Relaxed structures: amorphous SiO2/HfO2 with an oxide layer of 75% Ra and 25% Po

Each slab has the added oxide between SiO2 below and HfO2 above. Learned potentials melted, quenched and relaxed it. DFT then relaxed only its middle, for up to 12 steps.

A slab (Hf24O106Po2Ra6Si24), relaxed in r2SCAN:
162
Lattice="10.5 0 0 0 10.5 0 0 0 30" pbc="T T F"
O 7.376 3.233 5.052
O 6.539 0.26 5.461
Si 7.037 1.801 5.838
O 9.09 5.178 5.953
O 6.461 5.6 6.007
Si 7.638 4.477 6.093
O 8.537 1.467 6.365
O 10.352 9.984 6.422
O 4.227 7.091 6.466
O 6.605 8.215 6.525
O 0.634 2.072 6.646
O 5.668 2.308 6.577
O 10.481 7.232 6.681
Si 6.073 9.755 6.677
Si 5.798 6.813 6.836
O 4.453 9.65 6.814
O 2.06 8.692 6.947
Si 9.944 0.983 6.952
O 3.15 3.108 7.043
O 0.946 4.693 7.054
Si 10.15 5.696 7.078
Si 0.469 8.68 7.198
Si 3.575 8.362 7.284
Si 1.544 3.213 7.383
O 7.687 3.846 7.591
Si 4.573 2.698 7.703
O 6.627 10.364 8.093
O 5.784 6.479 8.443
O 9.738 0.863 8.553
O 5.279 3.87 8.618
O 9.519 5.755 8.571
O 4.537 1.378 8.659
O 0.088 8.867 8.78
O 3.736 7.984 8.873
O 1.504 2.949 8.971
Si 6.876 3.673 8.976
Si 5.978 0.838 9.225
O 7.01 2.116 9.451
Si 10.126 10.191 9.591
O 1.681 6.459 9.655
Si 0.064 6.087 9.894
Si 6.062 6.252 9.988
O 6.98 4.865 10.11
Si 3.161 7.12 10.13
O 0.942 0.371 10.245
Si 1.54 1.912 10.309
O 7.041 7.473 10.525
O 8.859 9.643 10.487
O 4.516 6.241 10.574
O 5.497 0.29 10.673
O 9.762 7.237 10.705
O 3.074 1.689 10.768
O 0.065 4.845 10.871
Si 8.447 8.127 11.033
O 2.802 8.041 11.4
O 0.681 2.509 11.525
Si 4.268 0.963 11.575
Si 0.091 3.874 12.167
O 4.972 2.11 12.474
O 3.776 10.256 12.507
O 8.385 8.168 12.656
O 9.126 3.728 12.777
Si 3.354 8.683 12.802
O 1.112 4.397 13.3
O 4.685 7.999 13.389
O 5.588 4.497 13.598
Po 10.232 7.731 13.693
Si 4.853 3.077 13.784
O 2.062 8.79 13.794
Po 7.774 4.981 13.957
O 3.162 5.89 13.992
Ra 6.503 9.992 14.223
O 3.308 3.243 14.256
Si 2.334 4.594 14.37
O 9.374 6.205 14.74
O 5.657 2.183 14.916
Hf 4.844 6.623 15.015
O 9.744 9.068 14.962
O 8.038 3.391 15.158
O 6.755 5.699 15.709
O 1.427 0.658 15.84
Hf 2.11 9.387 15.771
Si 6.945 2.406 15.939
O 1.696 4.666 15.864
O 6.007 8.171 15.871
O 3.463 7.648 16.021
O 3.968 10.095 16.094
O 7.767 1.079 16.203
Ra 10.407 2.537 16.421
O 4.288 5.328 16.601
O 1.102 7.921 16.878
Ra 3.502 1.905 17.25
Hf 2.331 6.297 17.159
Ra 8.552 7.655 17.237
O 6.337 3.076 17.262
Hf 4.777 8.756 17.517
Hf 6.082 5.101 17.638
O 5.929 7.008 18.324
O 5.915 10.061 18.436
O 1.001 1.514 18.614
O 7.951 5.081 18.591
O 1.21 5.538 18.63
O 3.423 7.245 18.617
O 3.347 9.801 18.746
Ra 7.874 1.263 19.207
O 4.874 4.725 19.331
O 4.863 1.828 19.644
O 8.549 8.807 19.741
Hf 4.673 6.672 20.057
Ra 1.05 8.849 20.097
Hf 4.574 10.406 20.191
O 10.163 3.548 20.342
Hf 1.085 1.885 20.464
Hf 8.304 4.761 20.509
Hf 1.202 4.989 20.494
O 5.298 8.482 20.529
O 2.561 3.43 20.57
Hf 4.779 3.367 20.77
O 6.802 3.428 20.776
O 6.721 6.331 21.044
O 6.538 0.136 21.111
O 2.799 0.664 21.069
O 10.108 0.721 21.087
O 9.947 6.045 21.065
O 2.905 6.158 21.061
Hf 7.294 8.656 21.101
O 1.207 4.613 22.707
O 4.701 4.614 22.706
O 8.204 4.619 22.701
O 1.201 9.865 22.704
O 4.71 9.866 22.702
O 8.2 9.867 22.704
O 1.203 1.889 22.904
O 4.706 1.89 22.898
O 8.204 1.895 22.889
O 1.206 7.139 22.899
O 4.704 7.141 22.896
O 8.203 7.142 22.897
Hf 2.953 0.777 23.187
Hf 6.456 0.774 23.186
Hf 9.951 0.777 23.188
Hf 2.955 6.024 23.192
Hf 6.453 6.026 23.187
Hf 9.954 6.028 23.187
Hf 1.204 3.362 24.291
Hf 4.706 3.359 24.289
Hf 8.204 3.361 24.283
Hf 1.204 8.611 24.287
Hf 4.705 8.611 24.287
Hf 8.203 8.611 24.288
O 2.955 2.212 24.715
O 6.458 2.21 24.712
O 9.949 2.213 24.714
O 2.953 4.652 24.666
O 6.452 4.652 24.657
O 9.952 4.654 24.659
O 2.956 7.463 24.715
O 6.452 7.46 24.714
O 9.954 7.463 24.713
O 2.954 9.904 24.656
O 6.453 9.903 24.663
O 9.949 9.904 24.66

A slab (Hf24O106Po2Ra6Si24), relaxed in r2SCAN:
162
Lattice="10.5 0 0 0 10.5 0 0 0 30" pbc="T T F"
O 6.931 1.698 5.201
O 6.355 4.455 5.431
O 7.755 9.486 5.425
O 8.863 3.273 5.55
O 6.727 7.056 5.7
Si 7.271 3.165 5.845
O 9.401 7.14 5.788
Si 6.895 0.259 6.003
O 0.881 2.665 6.038
O 5.298 10.439 6.005
O 4.234 6.1 6.115
Si 8.002 7.991 6.087
Si 5.842 5.8 6.246
O 1.516 6.285 6.254
O 3.029 1.208 6.623
O 3.01 3.944 6.645
Si 10.006 3.238 6.687
Si 2.876 5.554 6.839
Si 10.464 6.344 6.794
Si 2.219 2.569 6.957
O 10.113 4.796 7.133
Si 4.367 0.51 7.208
O 7.133 3.147 7.458
O 7.339 0.576 7.561
O 8.03 8.326 7.672
O 6.109 5.636 7.833
O 9.803 2.257 8.006
O 5.075 1.674 8.111
O 10.271 7.116 8.218
O 4.183 9.731 8.171
Si 6.678 1.872 8.328
O 2.779 5.827 8.439
O 1.797 2.549 8.537
Si 8.895 7.682 8.876
O 5.818 8.1 9.123
Si 0.389 2.017 9.205
Si 6.266 6.559 9.15
O 7.868 6.557 9.562
Si 4.666 9.137 9.564
O 0.271 0.462 9.653
Si 3.598 5.427 9.843
O 7.06 2.112 9.862
O 9.275 8.758 9.963
O 3.665 3.845 10.057
O 5.176 5.872 10.104
O 3.421 8.506 10.359
O 0.032 2.88 10.533
O 5.287 10.252 10.538
Si 9.897 10.055 10.707
O 2.872 6.167 11.104
O 8.571 0.388 11.192
Si 7.526 1.594 11.32
O 3.736 1.668 11.516
Si 3.604 3.301 11.616
Si 3.321 7.61 11.713
Si 4.841 0.568 11.876
Si 0.507 3.285 12.041
O 2.05 3.671 11.982
O 0.202 9.561 11.966
O 8.245 2.745 12.176
Po 8.02 4.797 12.222
O 6.293 1.182 12.294
O 10.073 4.594 12.52
O 4.759 7.663 12.531
O 4.65 3.937 12.604
O 2.288 8.07 12.837
O 4.298 10.16 13.093
O 0.436 2.075 13.168
O 8.254 6.69 13.348
Po 0.291 7.798 13.256
Si 4.903 8.781 13.781
O 7.287 4.53 14.083
O 6.359 9.136 14.368
Ra 8.476 0.464 14.454
O 1.732 3.882 14.629
O 10.352 9.096 14.608
Si 0.983 2.445 14.684
Ra 3.913 5.477 14.681
Si 7.727 6.022 14.757
O 1.14 6.654 14.947
O 4.191 8.171 15.093
O 10.123 2.897 15.532
O 6.479 6.525 15.624
O 1.729 1.448 15.692
Hf 0.304 4.996 15.651
O 8.944 5.712 15.75
Hf 5.942 8.406 16.439
Ra 4.481 1.763 16.477
O 7.255 1.639 16.689
O 7.657 9.31 16.682
Ra 1.331 8.961 16.853
O 10.005 0.594 17.249
O 4.131 4.441 17.229
O 4.632 9.737 17.21
O 0.659 4.438 17.426
Hf 0.517 2.336 17.507
Ra 7.269 4.219 17.558
Hf 8.047 0.31 17.86
O 5.986 7.808 18.53
O 2.275 2.24 18.634
O 9.999 8.084 18.644
O 9.559 2.709 18.822
O 5.473 2.877 18.881
O 2.943 8.306 18.942
Hf 3.773 4.186 19.13
O 6.337 0.231 19.168
Hf 4.683 9.313 19.194
O 2.161 5.352 19.642
O 8.78 0.075 19.805
O 7.482 5.435 19.78
O 4.62 5.733 20.081
Ra 10.067 5.355 20.154
O 4.067 0.387 20.31
Hf 9.816 8.9 20.297
O 0.741 0.211 20.418
Hf 5.831 1.727 20.415
Hf 6.376 6.828 20.377
Hf 2.82 7.013 20.445
Hf 2.348 1.413 20.552
Hf 9.604 1.698 20.558
O 7.756 2.49 20.972
O 0.834 2.8 21.04
O 4.08 2.853 20.972
O 0.968 7.872 21.029
O 4.565 8.14 20.981
O 7.991 8.065 20.971
O 9.616 1.51 22.648
O 2.612 6.764 22.648
O 6.119 6.767 22.646
O 9.621 6.76 22.646
O 2.618 1.516 22.651
O 6.12 1.516 22.65
O 2.619 4.041 22.839
O 6.118 4.042 22.837
O 9.618 4.036 22.843
O 2.618 9.291 22.84
O 6.117 9.293 22.837
O 9.619 9.287 22.839
Hf 0.868 2.922 23.131
Hf 4.368 2.925 23.132
Hf 7.867 2.923 23.133
Hf 0.867 8.171 23.133
Hf 4.366 8.176 23.129
Hf 7.867 8.174 23.127
Hf 2.618 0.258 24.232
Hf 6.119 0.259 24.231
Hf 9.618 0.256 24.231
Hf 2.617 5.508 24.23
Hf 6.118 5.51 24.228
Hf 9.618 5.508 24.231
O 0.866 1.548 24.603
O 7.868 1.55 24.607
O 4.368 1.55 24.602
O 0.865 6.798 24.607
O 4.366 6.8 24.599
O 7.867 6.801 24.599
O 0.869 4.357 24.657
O 4.368 4.359 24.657
O 7.865 4.36 24.657
O 0.868 9.607 24.659
O 4.369 9.608 24.659
O 7.867 9.608 24.654

A slab (Hf24O106Po2Ra6Si24), relaxed in r2SCAN:
162
Lattice="10.5 0 0 0 10.5 0 0 0 30" pbc="T T F"
O 0.493 5.216 5.171
O 2.573 7.153 5.359
O 10.473 7.84 5.614
O 10.097 2.412 5.774
Si 1.056 6.641 5.796
O 5.292 7.533 5.878
O 3.752 9.564 5.911
O 7.954 8.522 6.024
Si 0.107 3.94 6.163
O 7.368 5.939 6.238
Si 3.743 7.962 6.211
O 5.491 1.182 6.377
Si 6.806 7.455 6.494
O 10.063 10.273 6.501
O 2.925 1.389 6.65
Si 9.496 8.738 6.566
Si 4.159 0.345 6.803
O 8.011 1.134 6.911
Si 9.605 1.288 6.883
O 1.523 3.655 6.867
O 6.892 3.44 7.031
O 9.396 4.462 7.1
Si 6.64 1.864 7.308
Si 7.82 4.749 7.264
O 1.114 6.364 7.388
Si 2.595 2.684 7.54
O 3.295 7.754 7.775
O 3.906 3.559 7.859
O 6.683 7.696 8.106
O 9.544 8.254 8.127
O 5.128 5.672 8.327
O 4.412 10.347 8.339
O 10.08 1.79 8.377
Si 2.109 6.927 8.52
O 7.615 5.301 8.782
O 6.284 1.548 8.874
O 2.072 2.208 8.976
Si 4.027 4.717 8.98
Si 6.416 6.373 8.99
O 2.725 5.622 9.312
O 1.368 7.991 9.429
Si 5.383 0.399 9.596
Si 0.511 2.173 9.637
Si 10.262 8.144 9.58
O 6.126 9.598 10.244
O 10.013 3.353 10.305
O 4.655 4.054 10.334
O 9.866 6.812 10.414
O 9.937 9.505 10.356
O 5.947 6.914 10.462
O 7.197 3.091 10.646
O 0.702 1.164 10.841
O 4.967 1.427 10.845
Si 5.619 2.928 11.061
Si 8.666 3.528 11.224
Si 6.431 8.315 11.214
Si 0.381 10.211 11.499
O 7.928 7.858 11.611
O 8.502 5.067 11.725
Si 9.034 6.635 11.796
O 1.64 9.432 11.999
O 8.795 2.498 12.536
O 5.57 3.503 12.62
O 5.69 8.557 12.643
O 9.844 0.025 12.753
O 7.151 0.26 12.912
Po 4.664 5.375 12.934
O 2.931 4.497 13.089
Si 8.596 0.941 13.168
O 9.679 6.836 13.24
Si 6.317 9.595 13.823
O 0.838 3.459 13.966
O 3.063 1.946 14.134
Si 2.417 3.382 14.27
Ra 2.268 9.927 14.414
O 5.125 10.29 14.623
O 8.76 1.343 14.709
Hf 9.551 3.245 14.71
O 7.358 8.868 14.81
O 4.993 5.568 14.858
O 7.975 4.332 15.098
Po 8.563 6.897 15.153
Ra 5.564 2.503 15.263
O 2.893 3.969 15.729
O 10.049 5.528 15.931
O 2.297 7.072 16.031
O 9.816 8.091 16.241
O 9.887 2.92 16.571
Hf 3.618 5.691 16.694
O 7.58 6.144 17.078
Ra 8.51 0.029 17.153
Hf 0.687 6.707 17.201
Ra 4.682 9.493 17.23
O 2.154 10.495 17.206
O 7.251 2.746 17.269
Hf 8.522 4.325 17.256
O 4.594 6.994 17.839
Ra 1.587 2.936 18.054
O 5.139 4.503 18.077
O 2.178 5.54 18.064
O 10.072 5.112 18.524
O 5.016 1.324 18.599
Hf 6.282 6.215 18.645
O 6.68 8.324 18.587
O 10.384 0.809 18.768
O 0.649 8.16 18.772
Hf 1.645 10.174 19.036
Hf 6.221 2.878 19.067
O 7.612 4.537 19.295
O 7.788 1.737 19.707
O 3.415 9.478 19.672
O 2.397 1.352 19.967
O 8.394 6.894 20.275
O 8.53 9.613 20.285
Hf 4.246 0.889 20.436
Hf 9.368 4.931 20.395
Ra 3.095 6.831 20.372
Hf 9.426 1.137 20.46
Hf 9.977 8.159 20.455
Hf 6.874 8.465 20.495
O 5.769 6.674 20.651
O 10.222 3.055 20.773
O 5.336 2.679 20.886
O 0.326 6.337 20.983
O 0.456 9.892 20.982
O 5.671 9.957 21.021
O 4.228 1.174 22.61
O 9.479 1.171 22.606
O 4.228 4.678 22.612
O 9.48 4.672 22.602
O 4.228 8.174 22.613
O 9.477 8.171 22.603
O 1.508 1.17 22.81
O 6.758 1.17 22.796
O 1.51 4.669 22.806
O 6.759 4.67 22.797
O 1.509 8.172 22.808
O 6.755 8.168 22.804
Hf 0.396 2.92 23.091
Hf 5.643 2.919 23.087
Hf 0.396 6.42 23.088
Hf 5.641 6.418 23.095
Hf 0.395 9.919 23.091
Hf 5.643 9.92 23.09
Hf 2.982 1.17 24.198
Hf 8.229 1.168 24.188
Hf 2.981 4.67 24.199
Hf 8.231 4.667 24.187
Hf 2.981 8.17 24.2
Hf 8.232 8.166 24.189
O 1.836 2.92 24.623
O 4.278 2.923 24.564
O 7.085 2.918 24.611
O 9.527 2.923 24.562
O 1.835 6.421 24.619
O 4.278 6.421 24.574
O 7.086 6.416 24.617
O 9.527 6.417 24.559
O 1.837 9.921 24.622
O 4.28 9.923 24.568
O 7.087 9.921 24.612
O 9.528 9.916 24.562

A slab (Hf24O106Po2Ra6Si24), relaxed in r2SCAN:
162
Lattice="10.5 0 0 0 10.5 0 0 0 30" pbc="T T F"
O 1.396 0.926 5.273
O 4.021 1.155 5.314
O 2.792 8.955 5.32
O 6.609 2.054 5.468
O 0.823 3.657 5.578
Si 2.76 0.124 5.733
O 9.337 1.757 5.72
O 4.731 3.863 5.843
O 4.261 6.503 5.77
Si 0.438 2.083 5.963
Si 5.057 2.26 6.001
O 1.676 6.366 6.167
Si 2.963 7.455 6.15
O 9.622 5.495 6.379
Si 7.914 2.068 6.473
Si 0.707 5.04 6.517
Si 5.08 5.308 6.568
O 6.716 5.609 6.581
Si 8.201 5.135 7.15
O 8.079 3.522 7.177
O 2.84 0.066 7.352
O 0.707 1.94 7.545
O 5.08 1.998 7.614
O 3.342 8.028 7.628
O 7.493 1.018 7.664
O 5.368 9.921 7.927
O 1.086 4.467 8.029
O 4.499 5.243 8.097
Si 3.788 9.513 8.121
Si 6.01 0.874 8.343
O 7.981 8.536 8.402
O 8.447 5.785 8.607
Si 0.792 3.009 8.748
O 0.19 9.098 8.926
Si 7.788 7.122 9.229
Si 9.216 9.043 9.427
Si 4.99 5.697 9.629
O 6.257 6.782 9.572
O 2.049 2.605 9.684
O 9.999 3.38 9.713
O 3.662 9.542 9.731
O 5.707 0.887 9.928
Ra 1.385 7.005 10.002
O 8.961 7.577 10.294
O 3.826 6.419 10.402
O 5.554 4.426 10.508
O 8.717 10.155 10.511
Si 4.582 10.484 10.716
Si 2.534 2.302 11.196
Si 9.602 4.073 11.184
O 3.417 0.94 11.35
O 8.705 5.425 11.437
O 0.601 4.569 11.69
O 3.545 3.381 11.805
O 8.816 2.888 11.98
Si 5.137 3.775 11.966
O 5.161 9.707 11.978
O 1.251 1.962 12.094
Si 8.801 9.945 12.132
O 6.104 2.453 12.209
Si 8.764 6.748 12.582
O 8.404 8.429 12.553
O 10.339 10.25 12.602
O 7.817 0.563 12.801
Si 7.601 2.188 12.829
Ra 4.888 7.214 12.768
O 10.387 6.743 12.924
Si 0.911 5.416 13.104
Si 0.743 0.932 13.242
O 5.26 4.701 13.244
O 2.364 6.007 13.272
O 7.747 6.296 13.715
O 2.114 0.209 13.88
Po 4.191 0.441 13.871
O 0.378 4.517 14.327
O 10.485 1.742 14.385
O 7.674 2.695 14.364
O 4.188 2.083 15.046
Hf 9.385 3.414 15.205
O 4.69 9.479 15.277
Po 4.069 4.568 15.446
O 4.069 6.904 15.662
Ra 0.697 6.853 16.145
Ra 7.209 6.881 16.178
Si 3.846 8.386 16.384
Ra 1.709 1.466 16.463
O 9.202 4.958 16.456
O 2.365 9.034 16.506
O 5.751 4.359 16.574
Ra 6.307 1.157 16.848
O 2.692 4.091 16.814
O 9.478 2.5 16.916
O 9.144 8.469 16.933
O 4.287 8.285 17.957
O 3.746 0.465 18.308
Hf 9.563 3.988 18.382
O 0.779 0.148 18.54
O 8.014 0.081 18.498
O 0.935 2.937 18.537
O 0.704 5.387 18.518
O 7.739 5.474 18.523
O 4.223 5.566 18.623
O 0.88 8.086 18.576
Hf 9.618 9.36 18.594
Hf 5.961 4.356 18.692
O 7.226 2.794 18.774
Hf 2.525 9.342 18.774
O 4.474 3.002 18.928
Hf 2.584 4.133 18.981
O 6.187 7.804 19.942
O 9.473 2.643 20.008
O 9.309 7.899 19.959
Hf 7.883 1.296 20.062
Hf 4.104 1.359 20.069
Hf 0.718 1.547 20.101
Hf 0.715 6.692 20.071
Hf 4.433 6.904 20.072
Hf 7.783 6.631 20.18
O 2.741 7.944 20.215
O 2.482 2.646 20.41
O 2.48 0.078 20.548
O 5.972 0.618 20.493
O 9.584 0.136 20.589
O 6.008 5.258 20.564
O 2.409 5.413 20.553
O 9.556 5.403 20.558
O 0.761 1.313 22.221
O 4.27 1.313 22.223
O 7.76 1.313 22.224
O 0.765 6.564 22.221
O 4.269 6.562 22.222
O 7.762 6.564 22.222
O 0.765 4.033 22.41
O 4.267 4.032 22.412
O 7.769 4.033 22.414
O 0.761 9.284 22.424
O 4.264 9.284 22.422
O 7.759 9.282 22.423
Hf 2.516 5.147 22.699
Hf 6.017 5.15 22.699
Hf 9.516 5.148 22.701
Hf 2.512 10.395 22.706
Hf 6.012 10.4 22.711
Hf 9.509 10.396 22.708
Hf 0.763 2.56 23.804
Hf 4.265 2.561 23.806
Hf 7.765 2.562 23.808
Hf 0.761 7.807 23.811
Hf 4.263 7.808 23.811
Hf 7.759 7.808 23.812
O 2.513 1.261 24.177
O 6.013 1.265 24.187
O 9.51 1.262 24.18
O 2.514 3.703 24.224
O 6.015 3.708 24.225
O 9.517 3.706 24.23
O 2.512 6.508 24.177
O 6.014 6.51 24.181
O 9.513 6.51 24.179
O 2.512 8.951 24.233
O 6.01 8.954 24.239
O 9.509 8.952 24.235

A slab (Hf24O106Po2Ra6Si24), relaxed in r2SCAN:
162
Lattice="10.5 0 0 0 10.5 0 0 0 30" pbc="T T F"
O 1.267 0.123 5.305
O 0.49 7.967 5.41
O 6.557 0.323 5.5
O 2.345 2.781 5.477
O 9.202 10.196 5.546
O 3.813 0.568 5.617
O 9.549 5.747 5.798
Si 2.338 1.19 5.935
O 5.148 8.707 5.906
Si 0.176 9.542 5.877
O 1.743 5.409 5.963
O 7.135 4.186 6.123
O 4.388 4.452 6.19
Si 0.481 6.482 6.196
O 7.004 6.656 6.219
Si 5.132 10.328 6.162
Si 2.765 4.144 6.332
Si 7.849 10.387 6.431
Si 8.097 5.47 6.499
Si 6.256 7.944 6.838
Si 5.749 4.013 7.014
O 7.51 8.94 7.101
O 1.971 1.234 7.518
O 0.181 9.492 7.492
O 5.652 2.505 7.568
O 7.8 0.941 7.692
O 5.297 0.058 7.788
O 0.517 6.892 7.77
O 2.685 3.723 7.903
O 8.501 5.274 8.074
O 5.387 7.601 8.168
Si 6.307 1.23 8.339
O 5.978 4.854 8.404
Si 2.272 2.344 8.648
Si 0.326 8.301 8.56
O 0.73 2.481 9.114
Si 7.325 5.213 9.265
O 1.629 8.675 9.443
O 9.575 8.075 9.575
Si 5.874 7.627 9.718
O 7.221 6.745 9.786
O 6.432 1.653 9.893
O 3.239 2.143 9.925
O 6.256 9.104 10.255
O 9.08 2.413 10.417
Si 0.155 2.672 10.574
O 7.301 4.314 10.607
O 4.816 6.942 10.723
Si 7.695 1.808 10.918
Si 1.745 8.681 11.05
O 0.59 4.135 11.09
Si 9.52 7.838 11.186
O 8.053 0.259 11.275
Po 4.398 3.086 11.524
O 2.374 7.273 11.473
O 2.568 10.013 11.505
O 0.741 1.548 11.616
Si 7.067 9.481 11.627
O 3.518 4.884 11.67
O 9.736 6.304 11.658
O 0.251 8.787 11.684
Si 3.73 6.499 11.823
O 8.172 8.306 11.931
Si 2.015 0.808 12.286
Si 10.48 5.004 12.318
O 7.217 2.426 12.355
O 3.213 1.861 12.659
O 6.175 9.778 12.868
O 9.356 4 13.009
Po 7.293 4.432 13.021
O 4.162 6.985 13.302
O 1.065 5.339 13.42
O 5.321 3.581 13.497
O 1.438 0.272 13.708
Ra 9.201 1.138 13.772
O 0.966 8.078 14.136
Ra 4.935 0.274 14.735
Si 1.15 9.498 14.799
Si 4.467 6.795 14.891
O 5.736 5.828 15.006
O 7.569 3.93 15.166
Hf 0.846 6.33 15.154
O 9.396 5.989 15.326
O 7.54 0.19 15.543
O 3.04 6.253 15.616
O 10.371 10.03 15.586
O 3.478 3.413 15.742
O 2.502 9.67 15.688
Hf 5.443 3.857 15.776
O 4.658 8.119 15.832
O 9.439 2.371 16.248
Ra 8.326 8.281 16.315
O 5.952 2.116 16.623
Hf 9.176 4.418 16.582
O 0.791 4.638 16.566
Ra 1.476 1.603 16.679
O 1.04 7.64 16.757
Hf 7.745 1.408 17.028
Hf 2.874 8.155 17.055
Hf 2.92 4.694 17.181
O 4.929 4.82 17.424
O 8.715 5.875 18.086
O 8.197 3.165 18.298
O 2.94 6.461 18.448
O 2.937 9.668 18.398
O 7.945 10.35 18.351
O 2.616 3.221 18.455
O 0.194 2.175 19.555
O 0.349 7.474 19.647
O 5.513 8.605 19.743
Ra 5.575 5.865 19.886
Hf 9.271 6.314 19.913
O 5.486 0.642 20.024
Hf 8.925 2.922 20.071
O 0.375 4.876 20.139
Hf 3.952 9.896 20.076
Hf 7.011 9.931 20.101
Ra 0.217 9.993 20.064
Hf 1.886 3.002 20.242
Hf 1.904 6.417 20.206
O 8.288 8.104 20.597
O 8.314 1.135 20.742
O 2.737 1.157 20.683
O 8.211 4.719 20.735
O 2.994 4.704 20.762
O 2.914 8.147 20.781
O 1.58 2.92 22.378
O 6.827 2.925 22.384
O 1.572 6.424 22.382
O 6.824 6.419 22.369
O 1.573 9.914 22.384
O 6.827 9.915 22.377
O 4.104 2.918 22.577
O 9.353 2.922 22.572
O 4.098 6.419 22.57
O 9.351 6.422 22.581
O 4.101 9.917 22.572
O 9.352 9.923 22.585
Hf 2.989 1.168 22.863
Hf 8.24 1.172 22.868
Hf 2.988 4.669 22.861
Hf 8.237 4.672 22.862
Hf 2.983 8.169 22.866
Hf 8.239 8.171 22.862
Hf 0.324 2.921 23.961
Hf 5.573 2.919 23.966
Hf 0.322 6.421 23.969
Hf 5.574 6.418 23.954
Hf 0.325 9.92 23.971
Hf 5.573 9.916 23.959
O 1.617 1.171 24.334
O 6.866 1.168 24.335
O 1.617 4.672 24.334
O 6.867 4.676 24.334
O 1.616 8.171 24.344
O 6.866 8.165 24.33
O 4.426 1.167 24.39
O 9.678 1.177 24.396
O 4.426 4.67 24.387
O 9.675 4.669 24.391
O 4.426 8.169 24.386
O 9.674 8.172 24.396

A slab (Hf24O106Po2Ra6Si24), relaxed in r2SCAN:
162
Lattice="10.5 0 0 0 10.5 0 0 0 30" pbc="T T F"
O 7.506 3.908 5.157
O 5.923 6.235 5.347
O 10.264 2.8 5.435
Si 8.931 3.667 5.943
Si 6.281 4.722 5.918
O 4.933 3.802 5.99
O 3.517 6.931 5.976
O 5.306 8.948 5.989
O 1.143 0.468 6.065
O 2.437 2.69 6.071
Si 5.055 7.336 6.213
O 4.754 1.205 6.282
O 9.44 5.187 6.253
Si 0.943 2.064 6.35
O 1.452 8.335 6.471
Si 3.985 2.627 6.62
O 1.377 5.684 6.796
Si 4.836 10.209 6.947
Si 2.263 7.018 6.979
Si 1.723 9.815 7.05
O 8.547 2.899 7.326
O 6.855 5.044 7.408
O 3.308 9.922 7.375
Si 10.419 5.594 7.474
O 5.298 7.05 7.8
O 0.447 2.175 7.92
O 3.798 2.827 8.224
O 10.167 6.987 8.251
O 5.816 10.239 8.253
Si 6.586 6.3 8.392
Si 9.658 3 8.505
O 7.691 7.498 8.457
O 1.031 9.946 8.471
O 2.628 7.058 8.559
O 10.247 4.505 8.657
O 5.993 2.467 9.293
O 4.229 4.973 9.299
Si 9.066 7.471 9.296
Si 6.121 0.804 9.5
Si 4.604 3.392 9.452
Si 3.059 6.034 9.794
O 9.444 8.929 9.753
O 9.249 2.555 9.949
O 6.497 5.859 9.956
Si 0.422 9.604 9.956
O 7.617 0.541 10.092
O 1.707 5.239 10.246
O 8.956 6.417 10.533
O 5.026 0.508 10.689
O 10.326 0.442 10.79
Si 8.92 1.218 10.797
O 1.439 8.788 10.795
O 3.965 2.932 10.864
Si 7.634 5.7 11.112
O 3.688 6.608 11.215
O 7.716 4.095 11.291
Po 1.213 3.913 11.746
Si 4.627 1.715 11.761
O 8.565 1.833 12.291
O 6.032 2.251 12.373
Si 7.438 3.027 12.467
Ra 3.14 9.209 12.532
O 7.328 6.318 12.577
Si 3.773 5.911 12.732
O 2.737 4.618 12.782
O 3.626 1.288 12.874
O 5.16 5.085 13.03
O 10.421 4.697 13.05
Si 6.607 5.421 13.749
O 7.334 3.913 13.826
O 3.536 6.97 13.867
O 1.032 9.524 14.067
Po 0.605 0.934 14.52
Si 10.488 4.589 14.78
Ra 3.777 3.149 14.988
O 10.115 3.07 15.196
O 6.492 6.107 15.164
O 1.413 5.056 15.337
O 9.368 5.673 15.324
O 2.268 1.169 15.672
Ra 0.425 7.831 16.047
Ra 7.872 1.615 16.686
Hf 7.944 5.964 16.716
Ra 4.098 6.832 16.676
O 7.535 4.084 17.009
O 4.349 4.261 17.032
O 8.008 7.997 17.054
O 3.804 10 17.09
O 1.022 10.152 17.225
Si 2.463 0.445 17.267
Ra 0.827 3.914 17.95
O 2.628 1.86 18.092
O 9.053 5.568 18.488
O 1.977 7.742 18.456
O 9.142 2.636 18.636
O 5.904 8.09 18.634
O 6.243 0.111 18.701
O 9.364 -0.001 18.788
O 6.143 2.787 18.812
O 2.853 5.297 18.796
O 6.107 5.471 18.796
O 9.684 7.999 18.801
Hf 7.815 9.06 18.906
Hf 4.508 4.12 19.01
Hf 4.489 9.507 19.042
Hf 7.749 4.008 19.186
Hf 0.693 9.299 19.215
O 2.545 10.231 19.228
Hf 2.425 6.651 20.223
Hf 9.466 1.433 20.3
Hf 2.471 1.456 20.329
O 0.799 2.485 20.255
O 4.131 2.588 20.337
Hf 9.536 6.604 20.312
Hf 5.917 6.778 20.335
O 4.115 7.874 20.303
Hf 6.127 1.423 20.358
O 7.738 7.809 20.448
O 0.699 5.383 20.65
O 0.773 7.894 20.72
O 7.746 0.038 20.775
O 0.642 0.074 20.823
O 4.497 0.078 20.767
O 7.789 2.612 20.75
O 4.395 5.343 20.793
O 7.842 5.314 20.802
O 2.527 1.234 22.449
O 6.028 1.238 22.449
O 2.526 6.481 22.433
O 6.024 6.485 22.432
O 9.53 6.481 22.436
O 9.528 1.232 22.45
O 2.527 3.951 22.634
O 6.029 3.956 22.636
O 9.531 3.952 22.632
O 2.526 9.206 22.64
O 6.029 9.21 22.644
O 9.527 9.206 22.64
Hf 0.779 5.068 22.915
Hf 4.277 5.067 22.914
Hf 7.781 5.068 22.913
Hf 0.777 10.32 22.932
Hf 4.277 10.32 22.931
Hf 7.779 10.322 22.933
Hf 2.528 2.483 24.031
Hf 6.029 2.486 24.031
Hf 9.53 2.486 24.03
Hf 2.526 7.727 24.022
Hf 6.027 7.728 24.022
Hf 9.527 7.729 24.023
O 0.781 1.187 24.408
O 4.279 1.186 24.407
O 7.779 1.188 24.408
O 0.778 3.63 24.449
O 4.277 3.629 24.447
O 7.781 3.631 24.446
O 0.781 6.432 24.392
O 4.276 6.431 24.39
O 7.776 6.433 24.386
O 0.775 8.874 24.453
O 4.276 8.872 24.451
O 7.778 8.874 24.455
